Relaxed structures from a DFT study of Zr substituting for Al at the Σ9 (221)[1-10] symmetric tilt grain boundary in CsCl-type NiAl; one Zr atom per 0.25 nm² of boundary, pulled along its normal at 0 K with the lateral lattice held, 56-site bicrystal 4.0 Å across at its narrowest with boundaries 14 Å apart

They can include metastable forms, forms that only their symmetry keeps from distorting, and reference structures, such as a clean host or a free molecule. Many lattices were held, and may come from another functional. Learned potentials proposed many of the starting structures, and made any amorphous part.

A periodic cell (26 Al, 28 Ni and 2 Zr atoms), relaxed in PBEsol with the lattice held, which leaves a tensile stress of 20.2 GPa along z:
56
Lattice="4.0488 0 0 2.0244 6.0731 0 0 0 32.7103" pbc="T T T"
Al 4.043 4.143 0.178
Ni 2.018 0.338 1.168
Ni 4.043 2.008 1.329
Al 2.018 5.924 2.732
Zr 2.018 2.42 3.144
Ni 4.043 4.307 3.054
Ni 4.043 1.329 4.816
Ni 2.018 4.542 4.871
Al 4.043 6.023 5.089
Al 4.043 3.446 6.048
Ni 2.019 1.982 6.614
Al 4.043 0.598 7.199
Ni 4.044 5.417 7.927
Al 2.019 4.035 8.263
Ni 4.044 2.7 8.501
Al 2.019 1.439 9.357
Ni 4.044 0.024 9.806
Al 4.044 4.656 10.349
Ni 2.021 3.467 11.195
Al 4.045 2.024 11.404
Ni 2.02 0.573 11.816
Ni 4.044 4.086 12.941
Al 2.02 5.601 13
Al 2.02 2.583 13.502
Ni 2.021 0.163 14.569
Ni 4.045 1.823 14.648
Al 4.045 3.934 15.795
Al 2.02 5.932 16.069
Al 2.021 1.914 16.53
Ni 4.045 5.72 17.519
Ni 2.02 4.048 17.679
Al 4.045 0.132 19.084
Ni 2.02 1.752 19.404
Zr 4.044 3.639 19.495
Ni 4.044 1.518 21.223
Ni 2.02 4.729 21.172
Al 2.02 0.035 21.442
Al 2.02 2.612 22.405
Ni 4.044 4.076 22.971
Al 2.019 5.461 23.555
Ni 2.019 0.64 24.284
Al 4.044 2.023 24.62
Ni 2.019 3.358 24.857
Al 4.044 4.619 25.715
Ni 2.02 6.034 26.162
Al 2.019 1.402 26.706
Ni 4.042 2.59 27.556
Al 2.019 4.034 27.761
Ni 4.044 5.485 28.173
Ni 2.019 1.972 29.301
Al 4.043 0.456 29.36
Al 4.043 3.476 29.861
Ni 4.042 5.895 30.928
Ni 2.019 4.234 31.008
Al 2.017 2.123 32.156
Al 4.042 0.126 32.428

A periodic cell (26 Al, 28 Ni and 2 Zr atoms), relaxed in PBEsol with the lattice held, which leaves a tensile stress of 21.2 GPa along z:
56
Lattice="4.0488 0 0 2.0244 6.0731 0 0 0 33.5419" pbc="T T T"
Al 4.042 4.207 0.149
Ni 2.017 0.407 1.175
Ni 4.042 2.074 1.323
Al 2.018 5.987 2.784
Ni 4.043 4.348 2.967
Zr 2.018 2.413 3.179
Ni 2.019 4.492 4.874
Ni 4.043 1.278 5.004
Al 4.044 5.974 5.145
Al 4.045 3.41 6.261
Ni 2.02 1.874 6.83
Al 4.044 0.473 7.382
Ni 4.045 5.325 8.224
Al 2.019 3.938 8.558
Ni 4.044 2.588 8.674
Al 2.019 1.362 9.632
Ni 2.018 6.021 10.053
Al 4.044 4.565 10.641
Ni 2.021 3.398 11.555
Al 4.044 1.94 11.701
Ni 2.018 0.491 12.119
Ni 4.043 4.012 13.273
Al 2.019 5.535 13.377
Al 2.019 2.485 13.85
Ni 2.019 0.09 14.94
Ni 4.043 1.754 15.055
Al 4.043 3.873 16.186
Al 2.018 5.863 16.475
Al 2.017 1.849 16.916
Ni 4.041 5.65 17.945
Ni 2.017 3.981 18.091
Al 4.042 0.066 19.554
Ni 2.016 1.705 19.739
Zr 4.041 3.642 19.945
Ni 4.04 1.566 21.642
Ni 2.016 4.772 21.778
Al 2.016 0.08 21.915
Al 2.015 2.643 23.041
Ni 4.04 4.185 23.611
Al 2.015 5.586 24.155
Ni 2.015 0.732 25.001
Al 4.04 2.119 25.34
Ni 2.016 3.471 25.451
Al 4.04 4.695 26.408
Ni 4.04 0.036 26.831
Al 2.015 1.489 27.419
Ni 4.038 2.66 28.327
Al 2.015 4.116 28.477
Ni 4.041 5.565 28.896
Ni 2.016 2.044 30.048
Al 4.04 0.521 30.149
Al 4.04 3.567 30.625
Ni 4.04 5.965 31.713
Ni 2.016 4.301 31.827
Al 2.016 2.183 32.957
Al 4.041 0.192 33.248

A periodic cell (26 Al, 28 Ni and 2 Zr atoms), relaxed in PBEsol with the lattice held, which leaves a tensile stress of 21.9 GPa along z:
56
Lattice="4.0488 0 0 2.0244 6.0731 0 0 0 34.3735" pbc="T T T"
Al 4.041 4.267 0.114
Ni 2.016 0.47 1.186
Ni 4.041 2.139 1.328
Al 2.017 6.051 2.831
Ni 4.041 4.401 2.891
Zr 2.018 2.459 3.179
Ni 2.017 4.496 4.892
Ni 4.043 1.248 5.19
Al 4.043 5.956 5.17
Al 4.045 3.391 6.482
Ni 2.019 1.77 7.052
Al 4.043 0.347 7.556
Ni 4.044 5.236 8.531
Al 2.019 3.845 8.841
Ni 4.044 2.472 8.86
Al 2.019 1.286 9.92
Ni 2.019 5.942 10.306
Al 4.043 4.484 10.95
Ni 2.019 3.311 11.902
Al 4.043 1.852 12.013
Ni 2.017 0.415 12.437
Ni 4.042 3.945 13.598
Al 2.018 5.471 13.757
Al 2.018 2.395 14.203
Ni 2.019 0.015 15.316
Ni 4.042 1.686 15.463
Al 4.042 3.808 16.594
Al 2.018 5.796 16.885
Al 2.018 1.785 17.301
Ni 4.042 5.583 18.373
Ni 2.018 3.913 18.516
Al 4.042 0 20.018
Ni 2.017 1.65 20.078
Zr 4.041 3.592 20.367
Ni 4.04 1.556 22.081
Al 2.015 0.095 22.356
Ni 2.015 4.803 22.376
Al 2.013 2.661 23.666
Ni 4.038 4.28 24.235
Al 2.014 5.705 24.74
Ni 2.014 0.816 25.716
Al 4.039 2.207 26.025
Ni 2.014 3.579 26.043
Al 4.039 4.765 27.104
Ni 4.039 0.11 27.491
Al 2.015 1.568 28.135
Ni 4.039 2.741 29.087
Al 2.015 4.2 29.196
Ni 4.041 5.636 29.621
Ni 2.016 2.107 30.782
Al 4.04 0.58 30.943
Al 4.041 3.656 31.388
Ni 4.039 6.035 32.502
Ni 2.016 4.367 32.649
Al 2.015 2.245 33.779
Al 4.04 0.257 34.07

A periodic cell (26 Al, 28 Ni and 2 Zr atoms), relaxed in PBEsol with the lattice held, which leaves a tensile stress of 22.1 GPa along z:
56
Lattice="4.0488 0 0 2.0244 6.0731 0 0 0 34.5814" pbc="T T T"
Al 4.042 4.278 0.102
Ni 2.017 0.481 1.185
Ni 4.041 2.152 1.326
Al 6.067 6.067 2.839
Ni 4.043 4.414 2.877
Zr 2.018 2.476 3.169
Ni 2.018 4.504 4.891
Ni 4.042 1.248 5.237
Al 4.042 5.96 5.176
Al 4.042 3.391 6.541
Ni 2.019 1.753 7.109
Al 4.043 0.325 7.6
Ni 4.042 5.22 8.602
Ni 4.044 2.451 8.91
Al 2.018 3.829 8.904
Al 2.018 1.273 9.989
Ni 2.018 5.928 10.37
Al 4.043 4.471 11.024
Ni 2.018 3.3 11.989
Al 4.042 1.839 12.089
Ni 2.016 0.404 12.514
Ni 4.041 3.937 13.676
Al 2.017 5.463 13.848
Al 2.019 2.381 14.288
Ni 2.019 0.005 15.408
Ni 4.043 1.678 15.563
Al 4.042 3.799 16.698
Al 2.018 5.787 16.985
Al 2.017 1.777 17.395
Ni 4.042 5.575 18.478
Ni 2.019 3.904 18.618
Al 6.066 6.062 20.133
Ni 2.018 1.642 20.176
Zr 4.042 3.579 20.46
Ni 4.041 1.55 22.184
Al 2.016 0.093 22.47
Ni 2.016 4.802 22.526
Al 2.011 2.66 23.83
Ni 4.037 4.299 24.399
Al 2.013 5.726 24.889
Ni 2.014 0.833 25.887
Al 4.038 2.223 26.192
Ni 2.013 3.6 26.199
Al 4.039 4.779 27.275
Ni 4.039 0.124 27.654
Al 2.015 1.581 28.309
Ni 4.039 2.752 29.276
Al 2.015 4.214 29.373
Ni 4.041 5.65 29.8
Ni 2.016 2.117 30.963
Al 4.04 0.59 31.138
Al 4.04 3.673 31.575
Ni 4.04 6.05 32.696
Ni 2.016 4.379 32.85
Al 2.016 2.257 33.984
Al 4.041 0.268 34.273

A periodic cell (26 Al, 28 Ni and 2 Zr atoms), relaxed in RPBE with the lattice held, which leaves a compressive stress of 3.2 GPa along z:
56
Lattice="4.1241 0 0 2.062 6.1861 0 0 0 28.2364" pbc="T T T"
Al 4.123 4.281 0.299
Ni 2.063 0.399 1.217
Ni 4.125 2.063 1.26
Al 2.064 5.885 2.348
Zr 2.063 2.87 2.737
Ni 4.126 4.467 2.739
Ni 4.124 1.603 3.863
Al 2.062 0.231 4.165
Ni 2.062 5.017 4.645
Al 4.124 3.677 5.102
Ni 2.062 2.279 5.564
Al 4.124 0.894 6.15
Ni 4.123 5.715 6.588
Al 2.061 4.332 7.04
Ni 4.123 2.98 7.534
Al 2.059 1.608 8.002
Ni 4.12 0.197 8.544
Al 4.12 5.017 8.966
Ni 2.057 3.679 9.472
Al 4.12 2.24 9.952
Ni 2.057 0.866 10.319
Al 2.057 5.765 11.075
Ni 4.119 4.267 11.289
Al 2.057 2.933 11.84
Ni 4.119 1.831 12.503
Ni 2.056 0.202 12.671
Al 4.117 3.942 13.768
Al 2.056 5.959 13.84
Al 2.056 1.895 14.417
Ni 4.117 5.777 15.335
Ni 2.055 4.114 15.378
Al 4.116 0.291 16.466
Ni 2.055 1.71 16.858
Zr 4.117 3.307 16.855
Ni 2.056 4.574 17.981
Al 4.118 5.945 18.283
Ni 4.118 1.16 18.764
Al 2.056 2.5 19.22
Ni 4.118 3.898 19.683
Al 2.057 5.282 20.268
Ni 2.057 0.461 20.707
Al 4.12 1.844 21.159
Ni 2.057 3.197 21.652
Al 4.121 4.568 22.12
Ni 2.06 5.979 22.663
Al 2.061 1.16 23.084
Ni 4.123 2.498 23.59
Al 2.061 3.937 24.07
Ni 4.124 5.31 24.437
Al 4.124 0.411 25.193
Ni 2.062 1.91 25.408
Al 4.124 3.244 25.959
Ni 2.062 4.345 26.621
Ni 4.124 5.975 26.79
Al 2.063 2.234 27.886
Al 4.124 0.217 27.958

A periodic cell (26 Al, 28 Ni and 2 Zr atoms), relaxed in RPBE with the lattice held, which leaves a tensile stress of 3.3 GPa along z:
56
Lattice="4.1241 0 0 2.062 6.1861 0 0 0 29.0834" pbc="T T T"
Al 4.12 4.212 0.298
Ni 2.059 0.325 1.207
Ni 4.121 2.005 1.312
Al 2.06 5.879 2.445
Zr 2.06 2.799 2.821
Ni 4.122 4.432 2.824
Ni 4.121 1.562 4.024
Al 2.059 0.181 4.335
Ni 2.059 4.981 4.786
Al 4.121 3.646 5.259
Ni 2.059 2.245 5.746
Al 4.121 0.863 6.351
Ni 4.122 5.682 6.801
Al 2.059 4.308 7.251
Ni 4.122 2.958 7.75
Al 2.058 1.589 8.246
Ni 4.119 0.185 8.802
Al 4.118 4.993 9.222
Ni 2.056 3.669 9.752
Al 4.119 2.238 10.242
Ni 2.057 0.836 10.602
Al 2.057 5.789 11.435
Ni 4.119 4.293 11.608
Al 2.057 2.918 12.143
Ni 4.119 1.893 12.901
Ni 2.056 0.251 13.038
Al 4.118 4.008 14.165
Al 2.057 6.042 14.284
Al 2.058 1.966 14.84
Ni 4.118 5.852 15.749
Ni 2.056 4.172 15.854
Al 4.118 0.299 16.987
Ni 2.056 1.747 17.365
Zr 4.118 3.379 17.366
Ni 2.057 4.618 18.566
Al 4.118 5.999 18.877
Ni 4.118 1.2 19.327
Al 2.057 2.533 19.801
Ni 4.119 3.935 20.289
Al 2.057 5.317 20.893
Ni 2.057 0.496 21.343
Al 4.119 1.872 21.793
Ni 2.057 3.221 22.292
Al 4.12 4.59 22.787
Ni 2.058 5.994 23.344
Al 2.058 1.187 23.763
Ni 4.121 2.51 24.293
Al 2.058 3.941 24.784
Ni 4.12 5.344 25.142
Al 4.12 0.389 25.977
Ni 2.059 1.886 26.15
Al 4.121 3.262 26.683
Ni 2.059 4.284 27.445
Ni 4.121 5.926 27.579
Al 2.06 2.169 28.706
Al 4.121 0.135 28.825

A periodic cell (26 Al, 28 Ni and 2 Zr atoms), relaxed in RPBE with the lattice held, which leaves a tensile stress of 8.5 GPa along z:
56
Lattice="4.1241 0 0 2.062 6.1861 0 0 0 29.9305" pbc="T T T"
Al 4.123 4.162 0.286
Ni 2.062 0.271 1.198
Ni 4.124 1.969 1.35
Al 2.063 5.877 2.531
Zr 2.063 2.73 2.91
Ni 4.126 4.405 2.907
Ni 4.125 1.516 4.183
Al 2.063 0.132 4.508
Ni 2.063 4.937 4.912
Al 4.126 3.61 5.416
Ni 2.064 2.208 5.929
Al 4.127 0.826 6.546
Ni 4.127 5.645 7.012
Al 2.065 4.276 7.458
Ni 4.127 2.928 7.958
Al 2.064 1.559 8.484
Ni 4.125 0.163 9.049
Al 4.125 4.958 9.472
Ni 2.063 3.642 10.028
Al 4.125 2.221 10.521
Ni 2.064 0.796 10.879
Al 2.063 5.802 11.793
Ni 4.126 4.3 11.917
Al 2.063 2.887 12.441
Ni 4.125 1.94 13.307
Ni 2.062 0.279 13.397
Al 4.122 4.057 14.56
Al 2.062 6.102 14.717
Al 2.062 2.017 15.251
Ni 4.123 5.908 16.163
Ni 2.062 4.211 16.315
Al 4.123 0.3 17.497
Ni 2.059 1.773 17.874
Zr 4.122 3.446 17.873
Ni 2.06 4.659 19.147
Al 4.122 6.043 19.473
Ni 4.122 1.238 19.881
Al 2.06 2.566 20.381
Ni 4.122 3.968 20.895
Al 2.059 5.35 21.51
Ni 2.059 0.532 21.975
Al 4.121 1.901 22.423
Ni 2.059 3.249 22.925
Al 4.122 4.618 23.449
Ni 2.06 6.014 24.015
Al 2.06 1.219 24.438
Ni 4.122 2.535 24.993
Al 2.06 3.956 25.486
Ni 4.122 5.38 25.845
Al 4.122 0.376 26.758
Ni 2.06 1.878 26.882
Al 4.122 3.29 27.407
Ni 2.06 4.24 28.271
Ni 4.124 5.9 28.363
Al 2.063 2.123 29.525
Al 4.124 0.078 29.682

A periodic cell (26 Al, 28 Ni and 2 Zr atoms), relaxed in RPBE with the lattice held, which leaves a tensile stress of 12.3 GPa along z:
56
Lattice="4.1241 0 0 2.062 6.1861 0 0 0 30.7776" pbc="T T T"
Al 4.122 4.133 0.269
Ni 2.062 0.238 1.197
Ni 4.124 1.953 1.379
Al 2.062 5.893 2.618
Zr 2.062 2.67 2.998
Ni 4.125 4.394 3.005
Ni 4.125 1.484 4.35
Al 2.063 0.1 4.693
Ni 2.063 4.895 5.021
Al 4.125 3.587 5.587
Ni 2.063 2.184 6.123
Al 4.125 0.796 6.741
Ni 4.126 5.623 7.238
Al 2.063 4.252 7.67
Ni 4.126 2.904 8.164
Al 2.063 1.538 8.73
Ni 4.124 0.139 9.289
Al 4.125 4.925 9.729
Ni 2.064 3.612 10.318
Al 4.125 2.2 10.792
Ni 2.063 0.758 11.164
Ni 4.124 4.295 12.226
Al 2.062 5.81 12.158
Al 2.062 2.849 12.747
Ni 4.124 1.973 13.722
Ni 2.061 0.288 13.762
Al 4.122 4.089 14.961
Al 2.06 6.14 15.149
Al 2.062 2.05 15.658
Ni 4.122 5.946 16.587
Ni 2.06 4.23 16.768
Al 4.122 0.289 18.007
Ni 2.059 1.788 18.394
Zr 4.121 3.511 18.385
Ni 2.059 4.695 19.735
Al 4.121 6.08 20.08
Ni 4.121 1.283 20.412
Al 2.059 2.594 20.975
Ni 4.122 3.996 21.511
Al 2.059 5.385 22.128
Ni 2.058 0.559 22.625
Al 4.121 1.928 23.059
Ni 2.059 3.278 23.551
Al 4.121 4.643 24.118
Ni 2.06 6.041 24.675
Al 2.059 1.257 25.116
Ni 4.121 2.569 25.707
Al 2.059 3.982 26.18
Ni 4.122 5.424 26.552
Al 4.122 0.372 27.545
Ni 2.06 1.887 27.613
Al 4.122 3.333 28.135
Ni 2.06 4.21 29.109
Ni 4.123 5.894 29.15
Al 2.063 2.093 30.348
Al 4.123 0.043 30.538

A periodic cell (26 Al, 28 Ni and 2 Zr atoms), relaxed in RPBE with the lattice held, which leaves a tensile stress of 14.7 GPa along z:
56
Lattice="4.1241 0 0 2.062 6.1861 0 0 0 31.6247" pbc="T T T"
Al 4.117 4.136 0.23
Ni 2.056 0.24 1.185
Ni 4.118 1.968 1.381
Al 2.056 5.934 2.683
Zr 2.056 2.6 3.091
Ni 4.119 4.393 3.09
Ni 4.12 1.443 4.534
Al 2.057 0.057 4.893
Ni 2.056 4.812 5.033
Al 4.119 3.564 5.774
Ni 2.057 2.151 6.319
Al 4.121 0.756 6.943
Ni 4.121 5.609 7.51
Al 2.059 4.223 7.883
Ni 4.121 2.881 8.356
Al 2.06 1.525 8.988
Ni 4.121 0.109 9.515
Al 4.122 4.882 9.994
Ni 2.061 3.579 10.636
Al 4.123 2.164 11.055
Ni 2.06 0.712 11.45
Ni 4.122 4.27 12.53
Al 2.06 5.797 12.516
Al 2.06 2.794 13.061
Ni 2.06 0.269 14.121
Ni 4.122 1.973 14.126
Al 4.121 4.091 15.35
Al 2.06 6.142 15.563
Al 2.061 2.052 16.043
Ni 4.122 5.948 16.999
Ni 2.06 4.219 17.195
Al 4.121 0.253 18.497
Ni 2.058 1.793 18.905
Zr 4.121 3.585 18.903
Ni 2.057 4.741 20.343
Al 4.12 6.127 20.705
Ni 4.12 1.371 20.849
Al 2.058 2.621 21.586
Ni 4.12 4.034 22.131
Al 2.058 5.43 22.753
Ni 2.057 0.578 23.319
Al 4.119 1.962 23.696
Ni 2.057 3.306 24.166
Al 4.118 4.661 24.799
Ni 2.056 6.076 25.327
Al 2.056 1.304 25.803
Ni 4.118 2.606 26.447
Al 2.056 4.021 26.866
Ni 4.119 5.474 27.262
Al 4.118 0.389 28.327
Ni 2.055 1.917 28.342
Al 4.117 3.392 28.873
Ni 2.055 4.214 29.936
Ni 4.118 5.918 29.932
Al 2.057 2.096 31.161
Al 4.118 0.045 31.374

A periodic cell (26 Al, 28 Ni and 2 Zr atoms), relaxed in RPBE with the lattice held, which leaves a tensile stress of 16.1 GPa along z:
56
Lattice="4.1241 0 0 2.062 6.1861 0 0 0 32.4718" pbc="T T T"
Al 4.119 4.159 0.183
Ni 2.057 0.268 1.18
Ni 4.119 1.998 1.353
Al 2.057 5.992 2.743
Ni 4.12 4.384 3.13
Zr 2.058 2.504 3.155
Ni 4.119 1.396 4.74
Ni 2.057 4.697 4.987
Al 4.119 6.184 5.08
Al 4.119 3.541 5.983
Ni 2.058 2.096 6.54
Al 4.121 0.703 7.163
Ni 4.122 5.582 7.8
Al 2.059 4.183 8.145
Ni 4.12 2.841 8.532
Al 2.059 1.509 9.267
Ni 4.12 0.077 9.758
Al 4.122 4.824 10.271
Ni 2.061 3.553 11.003
Al 4.122 2.123 11.335
Ni 2.059 0.657 11.745
Ni 4.121 4.227 12.852
Al 2.06 5.764 12.881
Al 2.06 2.726 13.398
Ni 2.06 0.229 14.486
Ni 4.122 1.942 14.527
Al 4.121 4.068 15.728
Al 2.06 6.116 15.969
Al 2.061 2.024 16.42
Ni 4.122 5.914 17.416
Ni 2.06 4.184 17.592
Al 4.122 0.192 18.979
Ni 2.06 1.799 19.369
Zr 4.121 3.677 19.394
Ni 2.06 4.786 20.974
Ni 4.123 1.482 21.226
Al 4.122 6.183 21.315
Al 2.06 2.641 22.218
Ni 4.121 4.086 22.773
Al 2.059 5.478 23.398
Ni 2.058 0.601 24.035
Al 4.121 2 24.378
Ni 2.059 3.341 24.769
Al 4.121 4.673 25.501
Ni 2.06 6.106 25.992
Al 2.058 1.358 26.505
Ni 4.119 2.629 27.238
Al 2.057 4.06 27.57
Ni 4.12 5.525 27.98
Al 4.12 0.419 29.115
Ni 2.059 1.955 29.085
Al 4.12 3.456 29.633
Ni 4.12 5.954 30.72
Ni 2.058 4.241 30.761
Al 2.058 2.114 31.961
Al 4.119 0.067 32.203

A periodic cell (26 Al, 28 Ni and 2 Zr atoms), relaxed in RPBE with the lattice held, which leaves a tensile stress of 17.1 GPa along z:
56
Lattice="4.1241 0 0 2.062 6.1861 0 0 0 33.3189" pbc="T T T"
Al 4.126 4.176 0.129
Ni 2.064 0.289 1.188
Ni 4.126 2.022 1.327
Al 2.065 6.044 2.804
Zr 2.065 2.443 3.198
Ni 4.128 4.391 3.157
Ni 4.128 1.382 4.913
Ni 2.065 4.628 4.981
Al 4.127 6.153 5.216
Al 4.128 3.533 6.187
Ni 2.066 2.041 6.758
Al 4.128 0.641 7.35
Ni 4.129 5.544 8.063
Al 2.066 4.139 8.431
Ni 4.128 2.783 8.683
Al 2.067 1.492 9.535
Ni 4.128 0.055 9.989
Al 4.13 4.776 10.538
Ni 2.068 3.553 11.383
Al 4.13 2.096 11.612
Ni 2.067 0.62 12.036
Ni 4.131 4.201 13.178
Al 2.068 5.745 13.252
Al 2.068 2.673 13.741
Ni 2.069 0.204 14.853
Ni 4.13 1.921 14.929
Al 4.131 4.056 16.117
Al 2.068 6.097 16.373
Al 2.068 2.01 16.788
Ni 4.129 5.897 17.846
Ni 2.068 4.163 17.985
Al 4.13 0.144 19.463
Ni 2.067 1.796 19.807
Zr 4.129 3.745 19.856
Ni 4.129 1.564 21.637
Ni 2.066 4.809 21.575
Al 2.066 0.038 21.872
Al 2.066 2.657 22.847
Ni 4.128 4.149 23.417
Al 2.065 5.549 24.011
Ni 2.064 0.646 24.723
Al 4.127 2.05 25.093
Ni 2.064 3.407 25.343
Al 4.126 4.697 26.196
Ni 2.064 6.133 26.653
Al 2.063 1.413 27.199
Ni 4.124 2.633 28.043
Al 2.063 4.093 28.272
Ni 4.126 5.569 28.696
Ni 2.064 1.987 29.839
Al 4.126 0.442 29.913
Al 4.126 3.514 30.401
Ni 4.126 5.984 31.514
Ni 2.064 4.266 31.59
Al 2.065 2.131 32.779
Al 4.126 0.089 33.034

A periodic cell (26 Al, 28 Ni and 2 Zr atoms), relaxed in RPBE with the lattice held, which leaves a tensile stress of 18.0 GPa along z:
56
Lattice="4.1241 0 0 2.062 6.1861 0 0 0 34.166" pbc="T T T"
Al 4.125 4.225 0.102
Ni 2.064 0.341 1.201
Ni 4.126 2.074 1.332
Al 2.063 6.091 2.862
Ni 4.126 4.418 3.069
Zr 2.064 2.419 3.238
Ni 2.064 4.551 4.987
Ni 4.126 1.327 5.098
Al 4.126 6.094 5.281
Al 4.127 3.496 6.399
Ni 2.065 1.944 6.96
Al 4.127 0.54 7.54
Ni 4.127 5.466 8.349
Al 2.064 4.058 8.712
Ni 4.126 2.69 8.862
Al 2.064 1.433 9.808
Ni 2.063 6.185 10.226
Al 4.127 4.7 10.823
Ni 2.065 3.501 11.746
Al 4.126 2.028 11.904
Ni 2.063 0.552 12.338
Ni 4.126 4.146 13.507
Al 2.064 5.699 13.637
Al 2.064 2.591 14.092
Ni 2.065 0.15 15.231
Ni 4.126 1.873 15.348
Al 4.127 4.014 16.525
Al 2.064 6.046 16.787
Al 2.064 1.967 17.186
Ni 4.126 5.85 18.284
Ni 2.064 4.118 18.414
Al 4.126 0.102 19.945
Ni 2.064 1.775 20.151
Zr 4.125 3.773 20.321
Ni 4.125 1.642 22.069
Ni 2.063 4.866 22.179
Al 2.063 0.099 22.364
Al 2.063 2.697 23.481
Ni 4.125 4.248 24.042
Al 2.063 5.653 24.622
Ni 2.062 0.727 25.431
Al 4.125 2.135 25.795
Ni 2.063 3.503 25.944
Al 4.125 4.76 26.89
Ni 4.126 0.008 27.308
Al 2.062 1.492 27.905
Ni 4.124 2.692 28.828
Al 2.063 4.164 28.987
Ni 4.127 5.64 29.42
Ni 2.064 2.047 30.591
Al 4.126 0.493 30.719
Al 4.126 3.601 31.174
Ni 4.125 6.042 32.314
Ni 2.064 4.319 32.43
Al 2.063 2.179 33.609
Al 4.125 0.145 33.871

A periodic cell (26 Al, 28 Ni and 2 Zr atoms), relaxed in RPBE with the lattice held, which leaves a tensile stress of 18.6 GPa along z:
56
Lattice="4.1241 0 0 2.062 6.1861 0 0 0 35.0131" pbc="T T T"
Al 4.127 4.27 0.086
Ni 2.065 0.388 1.219
Ni 4.127 2.118 1.352
Al 2.065 6.125 2.916
Ni 4.127 4.44 2.981
Zr 2.065 2.434 3.253
Ni 2.065 4.525 5.017
Ni 4.127 1.274 5.273
Al 4.127 6.051 5.305
Al 4.129 3.463 6.606
Ni 2.066 1.844 7.152
Al 4.128 0.422 7.715
Ni 4.129 5.384 8.652
Ni 4.128 2.582 9.041
Al 2.066 3.971 8.986
Al 2.065 1.368 10.091
Ni 2.065 6.117 10.464
Al 4.128 4.631 11.123
Ni 2.067 3.426 12.091
Al 4.128 1.954 12.204
Ni 2.064 0.493 12.651
Ni 4.128 4.101 13.825
Al 2.065 5.659 14.029
Al 2.066 2.518 14.446
Ni 2.067 0.099 15.619
Ni 4.128 1.834 15.773
Al 4.129 3.969 16.969
Al 2.067 6.004 17.208
Al 2.066 1.928 17.593
Ni 4.129 5.81 18.726
Ni 2.067 4.079 18.859
Al 4.129 0.073 20.425
Ni 2.068 1.757 20.488
Zr 4.129 3.763 20.761
Ni 4.128 1.673 22.526
Al 2.066 0.146 22.813
Ni 2.066 4.923 22.781
Al 2.064 2.734 24.113
Ni 4.126 4.352 24.66
Al 2.065 5.775 25.222
Ni 2.065 0.813 26.16
Al 4.127 2.227 26.494
Ni 2.064 3.617 26.548
Al 4.127 4.829 27.599
Ni 4.127 0.081 27.972
Al 2.065 1.565 28.632
Ni 4.127 2.772 29.598
Al 2.065 4.243 29.713
Ni 4.128 5.704 30.16
Ni 2.066 2.097 31.334
Al 4.127 0.539 31.538
Al 4.127 3.679 31.954
Ni 4.126 6.099 33.126
Ni 2.065 4.364 33.28
Al 2.065 2.229 34.476
Al 4.127 0.194 34.715

A periodic cell (26 Al, 28 Ni and 2 Zr atoms), relaxed in RPBE with the lattice held, which leaves a tensile stress of 18.8 GPa along z:
56
Lattice="4.1241 0 0 2.062 6.1861 0 0 0 35.4366" pbc="T T T"
Al 4.123 4.291 0.07
Ni 2.06 0.411 1.217
Ni 4.124 2.139 1.351
Ni 4.123 4.456 2.938
Al 2.061 6.145 2.937
Zr 2.061 2.463 3.23
Ni 2.062 4.528 5.025
Al 4.124 6.041 5.309
Ni 4.125 1.254 5.372
Al 4.129 3.452 6.72
Ni 2.065 1.801 7.262
Al 4.126 0.369 7.809
Ni 4.126 5.346 8.802
Ni 4.126 2.532 9.143
Al 2.064 3.932 9.118
Al 2.063 1.338 10.235
Ni 2.063 6.083 10.589
Al 4.125 4.602 11.275
Ni 2.063 3.392 12.258
Al 4.124 1.923 12.355
Ni 2.061 0.468 12.809
Ni 4.123 4.082 13.983
Al 2.062 5.641 14.213
Al 2.063 2.489 14.619
Ni 2.064 0.077 15.804
Ni 4.124 1.818 15.971
Al 4.125 3.949 17.175
Al 2.063 5.987 17.406
Al 2.063 1.911 17.784
Ni 4.124 5.791 18.93
Ni 2.062 4.062 19.066
Al 4.122 0.054 20.651
Ni 2.06 1.746 20.654
Zr 4.122 3.735 20.942
Ni 4.124 1.668 22.736
Al 2.06 0.158 23.025
Ni 2.06 4.945 23.091
Al 2.054 2.749 24.443
Ni 4.118 4.404 24.985
Al 2.057 5.836 25.528
Ni 2.057 0.858 26.522
Al 4.118 2.272 26.842
Ni 2.055 3.672 26.863
Al 4.12 4.866 27.955
Ni 4.121 0.121 28.311
Al 2.058 1.6 28.997
Ni 4.12 2.812 29.976
Al 2.059 4.281 30.073
Ni 4.122 5.734 30.529
Ni 2.06 2.12 31.701
Al 4.122 0.561 31.933
Al 4.122 3.715 32.338
Ni 4.121 6.126 33.523
Ni 2.059 4.384 33.693
Al 2.059 2.253 34.9
Al 4.122 0.215 35.126

A periodic cell (28 Al and 28 Ni atoms), relaxed in r2SCAN with the lattice held, which leaves a tensile stress of 0.1 GPa along z:
56
Lattice="4.0475 0 0 2.0238 6.0713 0 0 0 27.7123" pbc="T T T"
Al 4.045 4.293 0.313
Ni 4.044 2.111 1.282
Ni 2.02 0.448 1.353
Al 2.019 5.574 2.283
Al 2.018 2.735 2.747
Ni 4.042 4.202 2.74
Ni 4.041 1.58 3.655
Al 2.018 0.183 4.009
Ni 2.018 4.804 4.535
Al 4.041 3.514 5.036
Ni 2.017 2.161 5.441
Al 4.041 0.8 5.957
Ni 4.04 5.535 6.411
Al 2.017 4.182 6.915
Ni 4.042 2.829 7.403
Al 2.018 1.492 7.842
Ni 4.042 0.137 8.365
Al 4.041 4.861 8.794
Ni 2.017 3.542 9.304
Al 4.041 2.126 9.781
Ni 2.017 0.778 10.164
Al 2.018 5.581 10.882
Ni 4.042 4.113 11.096
Al 2.018 2.811 11.65
Ni 4.041 1.71 12.3
Ni 2.017 0.105 12.473
Al 4.041 3.806 13.581
Al 2.017 5.746 13.623
Al 2.016 1.782 14.17
Ni 2.018 3.965 15.139
Ni 4.042 5.627 15.209
Al 4.042 0.5 16.14
Ni 2.019 1.872 16.596
Al 4.043 3.339 16.603
Ni 2.02 4.495 17.512
Al 4.043 5.891 17.866
Ni 4.043 1.27 18.392
Al 2.02 2.561 18.892
Ni 4.044 3.914 19.298
Al 2.021 5.274 19.813
Ni 2.021 0.54 20.267
Al 4.044 1.893 20.771
Ni 2.02 3.246 21.258
Al 4.044 4.583 21.697
Ni 2.021 5.939 22.221
Al 2.021 1.214 22.65
Ni 4.045 2.533 23.16
Al 2.021 3.949 23.636
Ni 4.045 5.296 24.019
Al 4.045 0.494 24.737
Ni 2.021 1.962 24.952
Al 4.045 3.264 25.506
Ni 2.021 4.365 26.155
Ni 4.045 5.97 26.328
Al 2.02 2.269 27.437
Al 4.044 0.33 27.478
